Relaxed structures: Pnnm Pd2B(110) on P21/c PrCuS2(001)

2 cells of Pd2B(110) on 1 of PrCuS2(001), with [001] along [100]; the film is strained by +4.1% and +3.7% in the plane and −2.6% along its normal. The learned potential PET-MAD placed the film on the substrate, for up to three pairs of terminations. DFT then relaxed up to 6 Å on each side of the interface, with the rest of the substrate held and the rest of the film rigid, and the same atoms of each slab alone.

The interface (16 B, 14 Cu, 32 Pd, 14 Pr and 28 S atoms), relaxed in r2SCAN+rVV10:
104
Lattice="6.5313 0 0 0 7.2203 0 0 0 50.4" pbc="T T F"
S 2.629 5.125 6.702
Pr 1.934 0.252 8.039
Cu 0.99 4.703 8.243
S 5.862 6.454 8.306
S 0.265 2.618 8.48
Pr 4.338 4.123 8.679
Cu 5.653 1.13 9.794
S 3.43 1.678 9.952
S 2.264 5.592 10.135
Cu 0.004 6.055 10.518
Pr 1.393 3.195 11.437
S 5.315 4.441 11.667
S 6.411 0.831 12.017
Pr 3.811 6.864 12.174
Cu 5.182 2.469 13.133
S 2.95 1.984 13.518
S 1.792 5.236 13.532
Cu 6.09 4.751 13.918
Pr 0.936 0.377 14.869
S 4.85 6.391 15.054
S 5.949 2.781 15.394
Pr 3.331 3.987 15.578
Cu 4.708 1.141 16.53
S 2.475 1.626 16.916
S 1.318 5.594 16.929
Cu 5.616 6.079 17.315
Pr 0.462 3.233 18.266
S 4.376 4.439 18.451
S 5.474 0.829 18.791
Pr 2.857 6.843 18.975
Cu 4.234 2.469 19.927
S 2.001 1.984 20.313
S 0.843 5.236 20.326
Cu 5.142 4.751 20.712
Pr 6.519 0.377 21.664
S 3.901 6.391 21.848
S 5 2.781 22.188
Pr 2.382 3.987 22.373
Cu 3.76 1.141 23.324
S 1.527 1.626 23.71
S 0.369 5.594 23.723
Cu 4.668 6.079 24.109
Pr 6.06 3.257 25.09
S 3.437 4.444 25.217
S 4.527 0.842 25.565
Pr 1.913 6.85 25.787
Cu 3.311 2.458 26.769
S 1.067 2.005 27.141
S 6.433 5.296 27.212
Cu 4.189 4.819 27.438
Pr 5.453 0.486 28.392
S 2.993 6.371 28.6
S 4.146 2.924 28.888
Pr 1.47 4.028 29.184
S 0.787 1.501 30.425
Cu 3.251 1.629 30.538
Pd 3.584 6.188 31.005
Pd 0.416 6.384 31.133
B 0.363 2.358 32.09
Pd 5.305 3.855 32.178
Pd 1.993 3.893 32.313
B 5.244 6.038 32.289
B 3.659 2.515 32.362
Pd 5.169 1.043 32.499
B 2.038 6.073 32.458
Pd 2.086 1.036 32.782
Pd 0.333 5.746 33.722
Pd 3.687 5.84 33.692
Pd 0.341 2.644 34.318
Pd 3.674 2.86 34.404
Pd 5.27 0.355 35.447
Pd 2.018 0.329 35.487
B 1.989 2.53 35.664
B 5.296 2.551 35.727
B 3.644 6.125 35.744
B 0.371 6.176 35.727
Pd 1.99 4.729 35.93
Pd 5.286 4.747 35.975
Pd 0.381 2.275 37.035
Pd 3.647 2.275 37.035
Pd 0.379 6.666 37.722
Pd 3.645 6.666 37.722
Pd 2.015 4.215 38.8
Pd 5.281 4.215 38.8
B 0.379 2.811 39.043
B 3.645 2.811 39.043
B 2.012 6.418 39.057
B 5.277 6.418 39.057
Pd 2.012 1.405 39.348
Pd 5.278 1.405 39.348
Pd 0.379 6.193 40.402
Pd 3.644 6.193 40.402
Pd 0.382 3.299 41.035
Pd 3.648 3.299 41.035
Pd 2.016 0.815 42.261
Pd 5.282 0.815 42.261
B 2.015 3.048 42.422
B 5.281 3.048 42.422
B 0.378 6.678 42.475
B 3.644 6.678 42.475
Pd 2.012 5.276 42.593
Pd 5.277 5.276 42.593
Pd 0.382 2.863 43.653
Pd 3.647 2.863 43.653

The slab of P21/c PrCuS2(001) alone (14 Cu, 14 Pr and 28 S atoms), relaxed in r2SCAN+rVV10:
56
Lattice="6.5313 0 0 0 7.2203 0 0 0 38.4" pbc="T T F"
S 2.629 5.125 7.281
Pr 1.934 0.252 8.618
Cu 0.99 4.703 8.822
S 5.862 6.454 8.884
S 0.265 2.618 9.059
Pr 4.338 4.123 9.258
Cu 5.653 1.13 10.372
S 3.43 1.678 10.531
S 2.264 5.592 10.713
Cu 0.004 6.055 11.097
Pr 1.393 3.195 12.016
S 5.315 4.441 12.246
S 6.411 0.831 12.595
Pr 3.811 6.864 12.752
Cu 5.182 2.469 13.711
S 2.95 1.984 14.097
S 1.792 5.236 14.111
Cu 6.09 4.751 14.496
Pr 0.936 0.377 15.448
S 4.85 6.391 15.633
S 5.949 2.781 15.972
Pr 3.331 3.987 16.157
Cu 4.708 1.141 17.108
S 2.475 1.626 17.494
S 1.318 5.594 17.508
Cu 5.616 6.079 17.893
Pr 0.462 3.233 18.845
S 4.376 4.439 19.03
S 5.474 0.829 19.369
Pr 2.857 6.843 19.554
Cu 4.234 2.469 20.506
S 2.001 1.984 20.891
S 0.843 5.236 20.905
Cu 5.142 4.751 21.29
Pr 6.519 0.377 22.242
S 3.901 6.391 22.427
S 5 2.781 22.766
Pr 2.382 3.987 22.951
Cu 3.76 1.141 23.903
S 1.527 1.626 24.288
S 0.369 5.594 24.302
Cu 4.668 6.079 24.688
Pr 6.029 3.254 25.619
S 3.433 4.434 25.768
S 4.537 0.817 26.144
Pr 1.93 6.794 26.394
Cu 3.321 2.424 27.288
S 1.047 1.995 27.631
S 6.442 5.274 27.838
Cu 4.216 4.717 27.995
Pr 5.5 0.522 29.039
S 3.069 6.209 29.291
S 3.985 2.833 29.479
Cu 2.376 1.055 29.636
Pr 1.402 3.819 29.745
S 0.647 1.499 31.041

The strained slab of Pnnm Pd2B(110) alone (16 B and 32 Pd atoms), relaxed in r2SCAN+rVV10:
48
Lattice="6.5313 0 0 0 7.2203 0 0 0 25.6" pbc="T T F"
Pd 0.364 6.494 6.567
Pd 3.629 6.478 6.564
Pd 1.996 3.965 7.618
Pd 5.262 3.965 7.618
B 0.363 2.554 7.712
B 3.629 2.558 7.712
B 1.996 6.182 7.796
B 5.262 6.182 7.796
Pd 1.998 1.207 7.952
Pd 5.26 1.207 7.952
Pd 0.363 5.858 9.142
Pd 3.629 5.863 9.143
Pd 0.363 2.913 9.779
Pd 3.629 2.915 9.779
Pd 1.995 0.463 10.829
Pd 5.261 0.463 10.829
B 1.996 2.653 11.116
B 5.261 2.653 11.116
B 0.363 6.266 11.147
B 3.628 6.266 11.147
Pd 1.996 4.85 11.392
Pd 5.261 4.85 11.392
Pd 0.363 2.4 12.443
Pd 3.629 2.4 12.443
Pd 0.361 6.791 13.131
Pd 3.627 6.791 13.131
Pd 1.997 4.341 14.209
Pd 5.263 4.341 14.209
B 0.361 2.936 14.451
B 3.627 2.936 14.451
B 1.993 6.543 14.466
B 5.259 6.543 14.466
Pd 1.994 1.53 14.757
Pd 5.26 1.53 14.757
Pd 0.36 6.318 15.81
Pd 3.626 6.318 15.81
Pd 0.364 3.424 16.443
Pd 3.629 3.424 16.443
Pd 1.998 0.94 17.67
Pd 5.263 0.94 17.67
B 1.997 3.173 17.83
B 5.263 3.173 17.83
B 0.36 6.803 17.884
B 3.626 6.803 17.884
Pd 1.993 5.402 18.001
Pd 5.259 5.402 18.001
Pd 0.364 2.988 19.061
Pd 3.629 2.988 19.061
